Relaxed point defects in ZnGeIn2N4 (P-4)

Each is one defect in a periodic cell, named by the atoms that it adds and removes. Nearby atoms may have rearranged, and its site needn't be the most stable one. Unless it was free, the lattice is the bulk crystal's, which may come from another functional.

Ge in place of one N atom (Ge21In40N79Zn20, charge +1), loosely relaxed in r2SCAN:
160
Lattice="9.5386 0 0 0 9.5386 0 0 0 23.506" pbc="T T T"
N 1.327 5.97 0.917
N 1.298 1.187 1.027
N 6.015 1.221 1.007
N 3.377 3.578 1.02
N 8.146 3.578 1.005
N 6.08 5.963 1.008
N 3.376 8.388 1.013
N 8.091 8.365 0.992
Zn 9.444 7.079 1.909
Ge 7.037 0.005 2.023
Zn 9.49 2.382 2.033
Zn 4.812 2.535 1.951
Ge 7.131 4.78 2.035
Ge 2.363 4.856 1.98
Zn 4.725 7.175 2.008
Ge 2.248 9.474 2.051
N 8.264 1.015 3.019
N 1.121 3.829 2.975
N 1.076 8.316 2.953
N 5.939 3.747 3.091
N 3.586 5.836 3.059
N 8.323 5.829 3.051
N 5.841 8.519 3.069
N 3.209 0.942 3.426
Zn 2.567 2.93 3.949
Ge 9.405 9.379 3.971
Zn 7.128 2.366 4.103
Ge 9.509 4.812 4.113
Ge 4.823 4.86 4.137
Zn 2.364 7.14 4.118
Zn 7.112 7.169 4.072
Ge 4.704 9.468 4.244
Ge 1.609 1.05 4.913
N 8.442 3.615 5.122
N 8.368 8.356 5.148
N 5.816 1.137 5.171
N 3.763 3.776 5.227
N 1.085 5.906 5.173
N 5.966 5.916 5.162
N 3.748 8.209 5.241
In 7.187 0.057 6.452
In 4.727 2.371 6.538
In 0.121 2.552 6.514
In 7.18 4.72 6.468
In 2.426 4.877 6.516
In 9.516 7.157 6.508
In 4.937 7.096 6.591
In 2.6 9.277 6.767
N 8.468 1.227 7.721
N 6.02 3.522 7.798
N 8.334 5.933 7.802
N 6.088 8.382 7.835
N 3.664 1.166 7.94
N 1.307 3.657 7.872
N 3.656 5.974 7.864
N 1.215 8.192 7.917
In 7.245 2.371 9.118
In 4.838 4.716 9.144
In 0.038 9.521 9.118
In 2.424 2.381 9.179
In 0.033 4.805 9.153
In 2.463 7.082 9.246
In 7.207 7.134 9.166
In 4.889 9.524 9.21
N 1.203 1.18 10.449
N 8.394 3.58 10.443
N 6.077 1.203 10.474
N 3.638 3.559 10.473
N 1.228 5.925 10.514
N 5.994 5.945 10.455
N 8.4 8.339 10.454
N 3.64 8.351 10.483
In 2.409 0 11.773
In 0.02 2.379 11.778
In 4.833 2.366 11.78
In 2.432 4.724 11.801
In 7.19 4.754 11.774
In 0.035 7.146 11.792
In 4.81 7.13 11.793
In 7.215 9.514 11.795
N 3.616 1.182 13.078
N 8.384 1.183 13.101
N 1.207 3.563 13.098
N 5.989 3.585 13.096
N 3.607 5.945 13.096
N 8.374 5.948 13.09
N 5.988 8.344 13.092
N 1.214 8.358 13.092
In 2.408 2.366 14.389
In 7.17 2.372 14.393
In 0.013 4.751 14.417
In 4.791 4.759 14.424
In 2.398 7.142 14.387
In 7.176 7.141 14.395
In 0.023 9.534 14.427
In 4.784 9.523 14.413
N 1.207 1.216 15.723
N 5.961 1.214 15.713
N 3.576 3.559 15.714
N 8.344 3.555 15.721
N 1.194 5.984 15.711
N 5.972 5.985 15.721
N 3.575 8.324 15.713
N 8.348 8.329 15.717
In 4.761 2.38 17.043
In 9.535 2.38 17.047
In 2.375 4.765 16.999
In 7.149 4.761 17.008
In 9.532 7.149 17.044
In 4.764 7.15 17.044
In 2.38 9.528 17.008
In 7.146 9.536 16.999
N 3.606 1.115 18.337
N 8.375 1.112 18.334
N 1.121 3.675 18.337
N 5.887 3.669 18.337
N 3.608 5.881 18.332
N 8.381 5.879 18.338
N 1.118 8.438 18.338
N 5.889 8.444 18.334
Ge 4.745 0.008 19.349
Ge 9.51 0.004 19.349
Ge 4.743 4.774 19.348
Zn 2.356 2.393 19.378
Zn 7.127 2.388 19.379
Ge 9.517 4.774 19.356
Zn 2.355 7.153 19.377
Zn 7.129 7.159 19.373
N 1.01 1.186 20.397
N 5.784 1.185 20.405
N 3.688 3.608 20.402
N 8.461 3.601 20.405
N 1.019 5.951 20.413
N 5.79 5.952 20.395
N 3.685 8.375 20.392
N 8.456 8.371 20.399
Zn 2.346 0.017 21.41
Zn 7.116 0.004 21.422
Ge 4.729 2.395 21.404
Ge 9.5 2.384 21.41
Zn 2.351 4.774 21.434
Zn 7.121 4.777 21.419
Ge 4.736 7.165 21.388
Ge 9.501 7.164 21.407
N 3.533 1.366 22.446
N 3.552 6.146 22.447
N 1.141 8.22 22.443
N 5.905 8.2 22.443
N 8.299 1.358 22.458
N 1.154 3.408 22.458
N 5.913 3.432 22.45
N 8.31 6.133 22.452
Zn 4.706 0.014 23.445
Zn 4.74 4.799 23.449
Zn 9.492 4.755 23.441
Ge 2.351 7.196 23.444
Zn 9.469 0.003 23.475
Ge 2.337 2.373 23.486
Ge 7.106 2.399 23.47
Ge 7.093 7.159 23.459

Ge in place of one N atom (Ge21In40N79Zn20, charge +3), loosely relaxed in r2SCAN:
160
Lattice="9.5386 0 0 0 9.5386 0 0 0 23.506" pbc="T T T"
N 1.312 5.968 0.945
N 1.285 1.178 1.015
N 6.031 1.212 0.988
N 8.153 3.577 1.003
N 6.09 5.963 1.023
N 8.097 8.349 1.012
N 3.376 8.366 1.003
N 3.368 3.557 1.07
Zn 4.923 2.603 1.849
Zn 9.438 7.067 1.929
Ge 7.033 0 2.008
Zn 9.485 2.385 1.998
Ge 7.155 4.785 2.033
Ge 2.356 4.864 1.99
Zn 4.731 7.174 1.992
Ge 2.235 9.451 1.988
N 8.251 1.036 3.004
N 1.15 3.763 3.022
N 1.077 8.333 2.978
N 5.962 3.762 3.102
N 8.34 5.804 3.092
N 3.583 5.85 3.068
N 5.835 8.52 3.082
N 3.196 0.913 3.382
Zn 2.791 2.891 3.703
Ge 9.366 9.405 3.934
Zn 7.122 2.365 4.102
Ge 9.535 4.773 4.134
Ge 4.826 4.871 4.13
Zn 2.338 7.115 4.108
Zn 7.124 7.171 4.08
Ge 4.717 9.503 4.223
Ge 1.776 0.939 4.799
N 8.478 3.558 5.144
N 5.815 1.141 5.172
N 3.755 3.733 5.178
N 1.092 5.89 5.175
N 5.926 5.957 5.172
N 3.595 8.351 5.24
N 8.392 8.383 5.151
In 7.144 0.011 6.469
In 4.784 2.425 6.542
In 2.406 4.811 6.489
In 7.197 4.773 6.466
In 0.017 7.178 6.502
In 0.006 2.488 6.633
In 4.826 7.109 6.576
In 2.676 9.411 6.939
N 8.377 1.18 7.771
N 1.303 3.582 7.843
N 6.041 3.587 7.796
N 3.583 5.957 7.835
N 8.381 5.956 7.786
N 6.025 8.343 7.819
N 1.214 8.294 7.877
N 3.756 1.263 8.003
In 0.038 4.79 9.15
In 4.816 4.755 9.146
In 2.437 2.405 9.243
In 7.195 2.4 9.157
In 2.433 7.103 9.233
In 7.204 7.122 9.152
In 0.003 9.531 9.171
In 4.927 9.515 9.263
N 8.396 3.587 10.44
N 5.992 5.957 10.447
N 1.202 1.184 10.455
N 6.074 1.215 10.509
N 3.645 3.598 10.489
N 1.219 5.932 10.486
N 8.374 8.326 10.456
N 3.623 8.351 10.467
In 0.018 2.388 11.795
In 4.819 2.382 11.81
In 2.425 4.755 11.817
In 7.184 4.765 11.782
In 0.024 7.14 11.799
In 4.806 7.137 11.8
In 2.404 9.534 11.79
In 7.22 9.517 11.824
N 3.603 1.185 13.08
N 8.392 1.189 13.108
N 1.205 3.581 13.095
N 5.994 3.591 13.1
N 3.611 5.956 13.1
N 8.367 5.953 13.092
N 1.207 8.348 13.086
N 5.978 8.351 13.092
In 2.397 2.375 14.394
In 7.173 2.375 14.403
In 0.008 4.76 14.427
In 4.789 4.76 14.432
In 2.398 7.145 14.396
In 7.164 7.145 14.402
In 0.024 9.529 14.435
In 4.778 9.53 14.422
N 1.207 1.214 15.723
N 5.961 1.215 15.713
N 3.573 3.558 15.714
N 8.347 3.557 15.723
N 1.194 5.987 15.714
N 5.97 5.984 15.725
N 3.574 8.327 15.715
N 8.343 8.328 15.717
In 4.758 2.379 17.043
In 9.534 2.377 17.046
In 2.373 4.764 17
In 7.146 4.758 17.01
In 4.762 7.15 17.045
In 9.528 7.148 17.045
In 2.379 9.528 17.01
In 7.142 9.536 17.001
N 3.608 1.11 18.341
N 8.376 1.109 18.337
N 1.121 3.669 18.339
N 5.888 3.663 18.34
N 3.609 5.877 18.334
N 8.38 5.875 18.341
N 1.119 8.434 18.34
N 5.888 8.441 18.34
Ge 4.743 0.003 19.349
Ge 4.743 4.768 19.344
Ge 9.51 9.537 19.345
Zn 2.357 2.387 19.368
Zn 7.126 2.38 19.374
Ge 9.516 4.768 19.351
Zn 2.355 7.146 19.369
Zn 7.127 7.151 19.365
N 1.017 1.176 20.399
N 5.783 1.177 20.414
N 3.688 3.601 20.403
N 8.463 3.595 20.41
N 1.021 5.941 20.414
N 5.789 5.943 20.399
N 3.684 8.368 20.401
N 8.456 8.366 20.399
Zn 2.347 0.008 21.402
Ge 4.727 2.39 21.397
Ge 9.509 2.378 21.396
Zn 2.351 4.761 21.415
Zn 7.122 4.772 21.406
Ge 4.737 7.155 21.382
Ge 9.499 7.153 21.392
Zn 7.114 9.529 21.406
N 8.309 1.348 22.449
N 1.138 8.202 22.446
N 3.536 1.363 22.456
N 1.157 3.405 22.466
N 5.909 3.426 22.462
N 3.553 6.126 22.454
N 8.314 6.126 22.455
N 5.904 8.188 22.451
Zn 4.709 0.004 23.423
Ge 7.128 2.395 23.443
Zn 4.755 4.807 23.435
Zn 9.492 4.751 23.421
Ge 2.348 7.175 23.428
Zn 9.458 9.522 23.444
Ge 2.335 2.365 23.478
Ge 7.098 7.15 23.451

Ge in place of one N atom (Ge21In40N79Zn20, charge -1), loosely relaxed in r2SCAN:
160
Lattice="9.5386 0 0 0 9.5386 0 0 0 23.506" pbc="T T T"
Ge 7.145 2.375 0.001
Zn 9.531 4.763 0.001
Ge 2.375 7.145 0.003
Ge 7.148 7.148 -0.002
Zn 4.761 9.532 0.002
N 1.342 1.177 1.008
N 6.115 1.179 1.028
N 3.409 3.574 1.023
N 8.179 3.572 1.02
N 1.345 5.947 1.029
N 6.114 5.946 1.013
N 3.405 8.346 1.022
N 8.177 8.342 1.025
Zn 4.758 2.376 2.041
Zn 9.534 2.367 2.03
Zn 4.76 7.142 2.028
Zn 9.526 7.144 2.044
Ge 2.379 4.759 2.068
Ge 7.144 4.76 2.057
Ge 2.368 9.534 2.059
Ge 7.148 9.529 2.069
N 3.574 1.043 3.064
N 8.366 1.035 3.069
N 1.17 3.697 3.062
N 5.938 3.714 3.066
N 3.592 5.812 3.067
N 8.353 5.8 3.065
N 1.16 8.49 3.067
N 5.929 8.476 3.061
Zn 2.374 2.372 4.111
Zn 7.168 2.381 4.079
Ge 9.532 4.746 4.107
Ge 4.768 4.766 4.118
Zn 7.136 7.134 4.085
Zn 2.381 7.165 4.077
Ge 4.749 9.531 4.105
Ge 9.533 9.53 4.135
N 5.867 1.139 5.078
N 3.666 3.629 5.134
N 8.436 3.614 5.138
N 1.101 5.905 5.078
N 5.867 5.901 5.147
N 3.654 8.397 5.134
N 8.417 8.377 5.126
N 1.095 1.13 5.161
In 4.822 2.395 6.442
In 2.395 4.82 6.398
In 7.156 4.753 6.439
In 9.515 7.089 6.43
In 7.09 9.51 6.385
In 9.533 2.377 6.51
In 4.754 7.155 6.48
In 2.381 9.532 6.466
N 3.641 1.19 7.708
N 8.214 1.192 7.696
N 1.218 3.649 7.707
N 1.201 8.246 7.698
N 5.993 3.571 7.783
N 8.322 5.94 7.776
N 3.545 5.983 7.78
N 5.97 8.329 7.776
In 9.331 9.344 8.913
In 2.533 2.521 8.974
In 4.766 0.003 9.111
In 7.175 2.387 9.143
In 0.012 4.754 9.112
In 4.787 4.797 9.07
In 7.087 7.073 9.098
In 2.377 7.185 9.14
Ge 1.145 1.15 10.428
N 5.959 1.192 10.444
N 3.656 3.652 10.438
N 5.931 5.931 10.441
N 1.189 5.962 10.439
N 8.235 8.235 10.434
N 3.666 8.28 10.446
N 8.287 3.659 10.453
In 2.384 4.756 11.749
In 7.17 -0.001 11.751
In 4.755 2.384 11.757
In 7.114 4.809 11.786
In 4.808 7.109 11.788
In 0.002 7.172 11.75
In 9.396 2.535 11.946
In 2.539 9.39 11.934
N 5.946 3.584 13.106
N 3.583 5.939 13.103
N 8.348 5.97 13.102
N 5.965 8.35 13.102
N 3.664 1.185 13.177
N 8.265 1.183 13.179
N 1.191 3.673 13.178
N 1.189 8.267 13.176
In 2.39 2.391 14.389
In 4.764 4.764 14.434
In 2.4 7.095 14.448
In 7.158 7.162 14.406
In 9.536 9.533 14.417
In 7.098 2.397 14.451
In 9.518 4.825 14.477
In 4.82 9.519 14.477
N 1.195 1.217 15.726
N 5.962 5.986 15.74
N 5.963 1.211 15.804
N 3.576 3.551 15.752
N 8.329 3.568 15.753
N 1.197 5.98 15.804
N 3.579 8.314 15.752
N 8.346 8.323 15.753
In 2.381 0.001 17.014
In 2.389 4.75 17.049
In 7.143 4.777 17.038
In 7.165 9.528 17.049
In 4.755 2.384 17.094
In 9.534 2.383 17.055
In 4.769 7.147 17.079
In 9.534 7.163 17.093
N 3.614 1.094 18.374
N 8.406 1.107 18.371
N 1.13 3.65 18.372
N 5.905 3.668 18.376
N 3.629 5.868 18.376
N 8.391 5.872 18.376
N 1.144 8.445 18.371
N 5.906 8.426 18.376
Ge 0.001 0.001 19.392
Zn 2.371 2.371 19.417
Zn 7.152 2.382 19.407
Ge 4.765 4.766 19.396
Ge 9.532 4.762 19.386
Zn 7.144 7.146 19.421
Zn 2.381 7.153 19.406
Ge 4.761 9.532 19.386
N 1.044 1.168 20.447
N 5.812 1.171 20.427
N 3.711 3.587 20.433
N 8.483 3.59 20.435
N 1.044 5.94 20.427
N 5.812 5.938 20.444
N 3.714 8.358 20.435
N 8.486 8.361 20.431
Ge 4.762 2.377 21.439
Ge 9.531 2.38 21.445
Ge 4.761 7.15 21.445
Ge 9.532 7.147 21.438
Zn 2.375 4.764 21.466
Zn 7.147 4.759 21.473
Zn 2.379 9.528 21.474
Zn 7.144 9.533 21.464
N 3.576 1.347 22.478
N 8.34 1.345 22.477
N 1.181 3.413 22.48
N 5.949 3.406 22.479
N 3.572 6.116 22.479
N 8.345 6.116 22.477
N 1.179 8.175 22.48
N 5.951 8.181 22.48
Ge 2.378 2.379 23.503
Zn 4.757 4.759 23.504
Zn 9.524 9.526 23.503

Ge in place of one N atom (Ge21In40N79Zn20, charge +2, atomic moments summing to 0.7 μB), loosely relaxed in r2SCAN:
160
Lattice="9.5386 0 0 0 9.5386 0 0 0 23.506" pbc="T T T"
N 1.321 5.969 0.93
N 1.291 1.181 1.025
N 6.025 1.219 0.993
N 3.371 3.569 1.044
N 8.153 3.577 1.003
N 6.087 5.963 1.016
N 3.374 8.38 1.014
N 8.091 8.358 1.004
Zn 4.894 2.6 1.868
Zn 9.441 7.071 1.918
Ge 7.031 0.004 2.015
Zn 9.487 2.383 2.017
Ge 7.151 4.786 2.033
Ge 2.362 4.865 1.985
Zn 4.73 7.176 1.999
Ge 2.233 9.458 2.029
N 8.255 1.023 3.011
N 1.146 3.793 3
N 1.07 8.317 2.97
N 5.959 3.758 3.096
N 3.589 5.844 3.064
N 8.339 5.812 3.074
N 5.832 8.524 3.076
N 3.171 0.913 3.434
Zn 2.725 2.893 3.783
Ge 9.377 9.383 3.95
Zn 7.126 2.364 4.103
Ge 9.53 4.787 4.125
Ge 4.83 4.866 4.134
Zn 2.353 7.128 4.12
Zn 7.119 7.168 4.075
Ge 4.704 9.484 4.241
Ge 1.643 1.037 4.852
N 8.47 3.578 5.136
N 5.814 1.138 5.171
N 3.763 3.751 5.196
N 1.092 5.893 5.177
N 5.954 5.932 5.168
N 8.376 8.364 5.153
N 3.687 8.265 5.251
In 7.161 0.031 6.463
In 4.761 2.401 6.54
In 7.196 4.745 6.467
In 2.418 4.833 6.499
In 9.537 7.163 6.506
In 0.054 2.516 6.601
In 4.891 7.092 6.588
In 2.648 9.338 6.841
N 8.413 1.198 7.754
N 6.031 3.559 7.798
N 8.359 5.942 7.797
N 3.618 5.96 7.849
N 6.057 8.359 7.831
N 1.307 3.62 7.866
N 1.215 8.249 7.891
N 3.707 1.213 7.96
In 7.215 2.388 9.141
In 4.825 4.735 9.149
In 0.022 9.528 9.147
In 2.434 2.386 9.211
In 0.038 4.798 9.155
In 2.447 7.095 9.235
In 7.206 7.126 9.161
In 4.903 9.52 9.232
N 8.394 3.585 10.443
N 1.203 1.183 10.454
N 6.069 1.209 10.491
N 3.639 3.577 10.483
N 1.223 5.935 10.499
N 5.991 5.952 10.453
N 8.386 8.335 10.455
N 3.629 8.352 10.474
In 0.018 2.384 11.787
In 4.824 2.375 11.797
In 2.426 4.742 11.807
In 7.185 4.76 11.778
In 0.028 7.147 11.797
In 4.805 7.135 11.796
In 2.405 9.535 11.784
In 7.215 9.519 11.809
N 3.607 1.184 13.08
N 8.387 1.186 13.104
N 1.205 3.575 13.096
N 5.99 3.588 13.098
N 3.607 5.951 13.098
N 8.368 5.953 13.09
N 1.209 8.354 13.091
N 5.98 8.35 13.09
In 2.4 2.372 14.392
In 7.172 2.374 14.399
In 0.008 4.757 14.421
In 4.788 4.76 14.427
In 2.398 7.144 14.392
In 7.166 7.145 14.398
In 0.021 9.532 14.432
In 4.779 9.528 14.418
N 1.206 1.216 15.723
N 5.96 1.216 15.712
N 3.573 3.559 15.713
N 8.345 3.557 15.722
N 1.192 5.986 15.711
N 5.97 5.984 15.722
N 3.575 8.326 15.715
N 8.343 8.329 15.717
In 4.758 2.38 17.042
In 9.534 2.379 17.046
In 2.374 4.766 16.999
In 7.147 4.76 17.009
In 9.529 7.149 17.044
In 4.763 7.15 17.044
In 2.379 9.529 17.008
In 7.142 9.536 17
N 3.607 1.113 18.338
N 8.375 1.111 18.335
N 1.121 3.673 18.337
N 5.888 3.666 18.338
N 3.608 5.879 18.332
N 8.381 5.878 18.339
N 1.118 8.436 18.338
N 5.888 8.443 18.337
Ge 4.743 0.006 19.348
Ge 9.51 0.001 19.346
Ge 4.743 4.771 19.345
Zn 2.357 2.391 19.371
Zn 7.126 2.384 19.376
Ge 9.517 4.771 19.353
Zn 2.355 7.149 19.371
Zn 7.128 7.155 19.368
N 1.015 1.18 20.396
N 5.783 1.181 20.41
N 3.689 3.605 20.402
N 8.464 3.598 20.408
N 1.02 5.946 20.413
N 5.789 5.948 20.398
N 3.685 8.372 20.395
N 8.456 8.368 20.399
Zn 2.347 0.013 21.404
Ge 4.727 2.392 21.401
Ge 9.507 2.38 21.4
Zn 2.351 4.767 21.424
Zn 7.123 4.776 21.411
Ge 4.736 7.161 21.384
Ge 9.501 7.159 21.399
Zn 7.114 9.535 21.412
N 1.14 8.211 22.444
N 5.903 8.195 22.448
N 3.535 1.365 22.452
N 8.307 1.352 22.451
N 1.156 3.405 22.462
N 5.912 3.428 22.456
N 3.552 6.138 22.451
N 8.312 6.131 22.454
Zn 4.705 0.009 23.436
Zn 4.751 4.808 23.436
Zn 9.494 4.754 23.429
Ge 2.35 7.188 23.438
Ge 2.335 2.367 23.484
Ge 7.123 2.397 23.452
Ge 7.095 7.156 23.455
Zn 9.463 9.53 23.459

Ge in place of one Zn atom (Ge21In40N80Zn19, charge +2), relaxed in r2SCAN:
160
Lattice="9.5386 0 0 0 9.5386 0 0 0 23.506" pbc="T T T"
N 1.343 1.194 1.017
N 6.116 1.189 1.034
N 3.424 3.572 1.018
N 8.19 3.578 1.035
N 1.349 5.944 1.053
N 6.129 5.961 1.053
N 8.177 8.344 1.053
N 3.418 8.361 1.054
Zn 4.805 2.41 1.983
Zn 9.501 2.355 1.984
Ge 2.421 4.773 2.034
Zn 9.527 7.144 2.041
Zn 4.777 7.16 2.041
Ge 2.345 9.532 2.034
Ge 7.144 0.003 2.068
Ge 7.161 4.764 2.068
N 3.515 1.136 3.13
N 8.36 1.06 3.09
N 1.253 3.631 3.13
N 5.946 3.707 3.09
N 3.588 5.808 3.094
N 8.386 5.786 3.107
N 1.178 8.496 3.093
N 5.919 8.518 3.106
Ge 0 0.01 4.102
Ge 2.383 2.383 4.096
Zn 7.152 2.383 4.113
Ge 4.768 4.756 4.102
Zn 2.383 7.152 4.108
Zn 7.152 7.152 4.108
Ge 4.769 0.015 4.179
Ge 9.536 4.751 4.179
N 1.194 1.25 5.101
N 3.572 3.517 5.099
N 5.866 1.159 5.173
N 8.438 3.607 5.174
N 1.117 5.892 5.157
N 5.839 5.874 5.16
N 3.648 8.413 5.157
N 8.467 8.432 5.158
In 7.157 0 6.469
In 4.776 2.363 6.549
In 9.53 2.404 6.549
In 2.366 4.775 6.499
In 7.149 4.767 6.47
In 9.537 7.15 6.501
In 4.767 7.156 6.501
In 2.4 9.531 6.499
N 3.547 1.197 7.812
N 8.333 1.191 7.787
N 1.22 3.57 7.811
N 5.972 3.576 7.787
N 3.559 5.96 7.777
N 8.325 5.964 7.781
N 1.206 8.347 7.778
N 5.98 8.343 7.78
In 7.155 2.385 9.139
In 4.767 4.773 9.12
In 9.532 4.775 9.122
In 2.383 7.154 9.134
In 7.152 7.153 9.13
In -0.001 9.535 9.122
In 4.776 9.532 9.123
In 2.383 2.384 9.166
N 1.18 1.184 10.438
N 5.958 1.19 10.429
N 3.588 3.584 10.436
N 8.349 3.58 10.429
N 1.185 5.963 10.424
N 5.957 5.96 10.426
N 3.581 8.345 10.424
N 8.349 8.345 10.426
In 7.156 -0.001 11.762
In 4.774 2.387 11.77
In 9.535 2.385 11.771
In 2.383 4.774 11.76
In 7.152 4.77 11.762
In 0.003 7.158 11.766
In 4.766 7.151 11.763
In 2.384 9.532 11.763
N 3.583 1.182 13.067
N 8.348 1.185 13.073
N 1.189 3.586 13.068
N 5.959 3.586 13.074
N 3.579 5.955 13.071
N 8.351 5.957 13.068
N 1.188 8.353 13.075
N 5.956 8.351 13.066
In 0 0.003 14.409
In 4.772 -0.001 14.407
In 2.387 2.385 14.376
In 7.155 2.385 14.383
In 0 4.771 14.406
In 4.769 4.772 14.408
In 2.385 7.155 14.382
In 7.154 7.156 14.38
N 1.199 1.216 15.707
N 5.965 1.213 15.708
N 3.573 3.557 15.706
N 8.344 3.559 15.708
N 1.196 5.982 15.708
N 5.966 5.984 15.707
N 3.574 8.328 15.707
N 8.343 8.327 15.707
In 2.385 0.001 17.001
In 7.155 0.001 17
In 0 2.385 17.04
In 4.769 2.386 17.041
In 2.386 4.77 17.001
In 7.153 4.77 17.001
In 0 7.155 17.04
In 4.769 7.155 17.04
N 3.629 1.106 18.34
N 8.4 1.105 18.34
N 1.141 3.664 18.339
N 5.908 3.666 18.34
N 3.63 5.875 18.339
N 8.399 5.875 18.34
N 1.14 8.434 18.338
N 5.909 8.435 18.339
Ge 4.768 0 19.356
Zn 2.385 2.385 19.383
Zn 7.154 2.384 19.379
Ge 0.001 4.77 19.356
Ge 4.769 4.771 19.357
Zn 2.384 7.154 19.38
Zn 7.154 7.154 19.382
Ge 0 9.537 19.356
N 1.047 1.171 20.418
N 5.817 1.174 20.415
N 3.722 3.597 20.418
N 8.491 3.595 20.414
N 1.048 5.944 20.417
N 5.814 5.945 20.418
N 3.721 8.363 20.417
N 8.493 8.363 20.418
Ge 4.771 2.385 21.415
Ge 9.536 2.382 21.414
Zn 2.387 4.775 21.433
Zn 7.156 4.772 21.429
Ge 4.769 7.156 21.42
Ge 9.537 7.152 21.42
Zn 2.38 9.531 21.432
Zn 7.15 9.534 21.43
N 3.584 1.349 22.471
N 8.349 1.35 22.475
N 1.184 3.418 22.471
N 5.958 3.416 22.475
N 3.584 6.127 22.489
N 8.351 6.124 22.48
N 1.184 8.179 22.489
N 5.955 8.183 22.48
Ge 2.384 2.383 23.472
Ge 7.153 2.383 23.486
Zn 4.791 4.781 23.471
Zn 9.533 4.769 23.468
Ge 2.384 7.153 23.502
Ge 7.153 7.153 23.498
Zn 4.772 9.536 23.468
Zn 9.515 9.524 23.471

Ge in place of one In atom (Ge21In39N80Zn20, charge +1), loosely relaxed in r2SCAN:
160
Lattice="9.5386 0 0 0 9.5386 0 0 0 23.506" pbc="T T T"
Zn 4.768 0 0.001
Ge 2.384 2.384 0.009
Ge 7.153 2.384 0.004
Zn 4.771 4.77 0.001
Zn 9.537 4.768 0.001
Ge 2.384 7.153 0.004
Ge 7.153 7.153 0.011
Zn 9.535 9.537 0.001
N 1.35 1.185 1.047
N 6.123 1.188 1.045
N 3.417 3.583 1.048
N 8.183 3.58 1.046
N 1.352 5.959 1.044
N 3.415 8.348 1.045
N 6.123 5.957 1.053
N 8.183 8.35 1.054
Ge 7.15 0.002 2.092
Zn 4.772 2.385 2.056
Zn 9.532 2.381 2.056
Ge 2.383 4.772 2.086
Ge 7.155 4.765 2.092
Zn 0 7.151 2.06
Zn 4.766 7.154 2.06
Ge 2.383 9.534 2.086
N 3.591 1.048 3.107
N 8.356 1.05 3.126
N 1.174 3.72 3.106
N 5.948 3.717 3.125
N 3.589 5.819 3.123
N 8.365 5.81 3.121
N 1.177 8.487 3.122
N 5.939 8.496 3.121
Zn 2.382 2.384 4.109
Zn 7.152 2.384 4.145
Zn 2.382 7.153 4.144
Zn 7.152 7.153 4.118
Ge 0.002 0.002 4.162
Ge 4.76 0.006 4.16
Ge 0.005 4.76 4.16
Ge 4.765 4.766 4.162
N 1.11 1.148 5.193
N 5.845 1.143 5.217
N 3.655 3.619 5.192
N 8.46 3.623 5.217
N 1.108 5.881 5.216
N 5.87 5.909 5.19
N 3.657 8.425 5.216
N 8.435 8.397 5.19
In 2.377 0.023 6.495
In 7.153 0 6.469
In 0.022 2.378 6.538
In 4.747 2.391 6.536
In 2.388 4.745 6.493
In 7.154 4.767 6.469
In 0.002 7.152 6.512
In 4.763 7.153 6.513
N 8.325 1.202 7.802
N 5.983 3.565 7.802
N 8.344 5.945 7.817
N 3.543 5.962 7.803
N 1.222 8.342 7.802
N 5.96 8.362 7.816
N 3.435 1.322 7.948
N 1.338 3.444 7.954
In 0.02 0.019 9.076
In 4.75 0.018 9.117
Ge 2.383 2.377 9.122
In 7.155 2.385 9.127
In 0.016 4.75 9.115
In 4.749 4.748 9.075
In 2.384 7.154 9.128
In 7.152 7.154 9.128
N 1.31 1.316 10.276
N 3.455 3.45 10.268
N 5.951 1.197 10.424
N 8.356 3.574 10.426
N 5.929 5.931 10.411
N 1.191 5.953 10.424
N 3.576 8.352 10.424
N 8.377 8.377 10.412
In 2.393 0.027 11.711
In 7.152 0.004 11.735
In 0.026 2.393 11.719
In 4.741 2.377 11.715
In 2.377 4.739 11.71
In 7.154 4.766 11.736
In 0.002 7.156 11.739
In 4.767 7.153 11.738
N 3.573 1.194 13.045
N 8.377 1.191 13.024
N 1.198 3.576 13.046
N 5.928 3.578 13.022
N 3.574 5.926 13.02
N 8.351 5.956 13.046
N 1.194 8.381 13.022
N 5.958 8.351 13.045
In 7.153 2.385 14.338
In 2.385 7.153 14.336
In 0.005 0.005 14.388
In 4.769 0.003 14.383
In 2.386 2.385 14.373
In 0.003 4.766 14.385
In 4.765 4.766 14.387
In 7.155 7.155 14.362
N 1.196 1.213 15.691
N 5.971 1.216 15.676
N 3.576 3.558 15.691
N 8.338 3.553 15.676
N 1.2 5.988 15.675
N 5.961 5.982 15.681
N 3.571 8.321 15.673
N 8.348 8.327 15.682
In 7.157 0.001 16.986
In 4.774 2.385 17.031
In 9.536 2.385 17.031
In 2.385 4.773 16.99
In 7.153 4.769 16.986
In 0.003 7.154 17.029
In 4.767 7.155 17.029
In 2.387 9.536 16.99
N 3.635 1.102 18.32
N 8.399 1.104 18.322
N 1.137 3.669 18.32
N 5.911 3.667 18.322
N 3.631 5.875 18.323
N 8.401 5.872 18.317
N 1.141 8.434 18.323
N 5.908 8.437 18.318
Ge 0 0 19.355
Ge 4.771 -0.001 19.356
Zn 2.385 2.385 19.382
Zn 7.155 2.385 19.388
Ge 0 4.771 19.356
Ge 4.77 4.77 19.355
Zn 2.385 7.154 19.389
Zn 7.155 7.154 19.383
N 1.048 1.177 20.405
N 5.817 1.176 20.408
N 3.722 3.593 20.405
N 8.492 3.595 20.408
N 1.046 5.945 20.409
N 5.818 5.946 20.406
N 3.724 8.363 20.409
N 8.491 8.363 20.406
Ge 0.001 2.385 21.429
Ge 4.768 2.385 21.43
Ge 4.771 7.154 21.43
Ge 9.537 7.154 21.43
Zn 2.384 0.002 21.453
Zn 2.385 4.767 21.453
Zn 7.154 4.771 21.454
Zn 7.154 9.537 21.454
N 3.58 1.355 22.479
N 8.35 1.354 22.476
N 1.189 3.414 22.479
N 5.957 3.415 22.477
N 3.582 6.123 22.477
N 8.349 6.125 22.48
N 1.188 8.185 22.477
N 5.958 8.183 22.48
